Relaxed structures from a DFT study of the gas-phase oxidative addition Ru(dmbd)(CO)2 + SiH2Cl2 → RuH(SiHCl2)(dmbd)(CO)2; dmbd: 2,3-dimethylbutadiene

They can include metastable forms and fragments. Learned potentials proposed many of the starting structures.

A free molecule (8 C, 2 Cl, 12 H, 2 O, 1 Ru and 1 Si atoms, singlet), relaxed in ωB97X-D3(BJ):
26
pbc="F F F"
Ru 0.535 -0.383 -0.674
C 0.952 -1.436 1.193
H 1.986 -1.55 1.532
H 0.375 -2.363 1.204
C 0.308 -0.189 1.489
C 0.974 0.858 2.348
H 0.812 1.877 1.975
H 2.058 0.677 2.396
H 0.581 0.803 3.377
C -0.975 0.015 0.872
C -1.453 -1.021 0.004
H -2.353 -0.789 -0.572
H -1.368 -2.069 0.299
C -1.756 1.292 1.049
H -2.409 1.464 0.184
H -2.393 1.197 1.944
H -1.111 2.171 1.181
C 2.287 0.37 -0.865
O 3.324 0.831 -0.966
C 0.882 -2.015 -1.638
O 1.054 -2.986 -2.209
Cl 0.891 1.443 -3.894
Si -0.379 0.268 -2.76
H -0.701 -0.863 -3.659
Cl -2.192 1.281 -2.692
H 0.069 1.115 -1.118

The reactants' complex (8 C, 2 Cl, 12 H, 2 O, 1 Ru and 1 Si atoms, singlet), relaxed in ωB97X-D3(BJ):
26
pbc="F F F"
Ru 0.381 0.064 0.756
C 0.522 -1.314 -0.92
H -0.089 -2.222 -0.966
H 1.58 -1.488 -1.136
C -0.115 -0.107 -1.385
C -1.509 -0.144 -1.962
H -2.009 -1.089 -1.706
H -2.138 0.687 -1.614
H -1.452 -0.086 -3.062
C 0.561 1.119 -1.135
C 1.833 0.977 -0.437
H 2.298 1.911 -0.101
H 2.569 0.259 -0.816
C 0.007 2.471 -1.51
H -1.089 2.517 -1.445
H 0.294 2.722 -2.546
H 0.423 3.249 -0.854
C 1.594 -0.887 1.841
O 2.465 -1.411 2.378
C 0.222 1.595 1.877
O 0.159 2.538 2.526
Cl -2.689 -3.425 3.158
Si -1.12 -2.302 2.473
H -0.306 -3.148 1.594
H -0.441 -1.716 3.635
Cl -1.951 -0.769 1.36
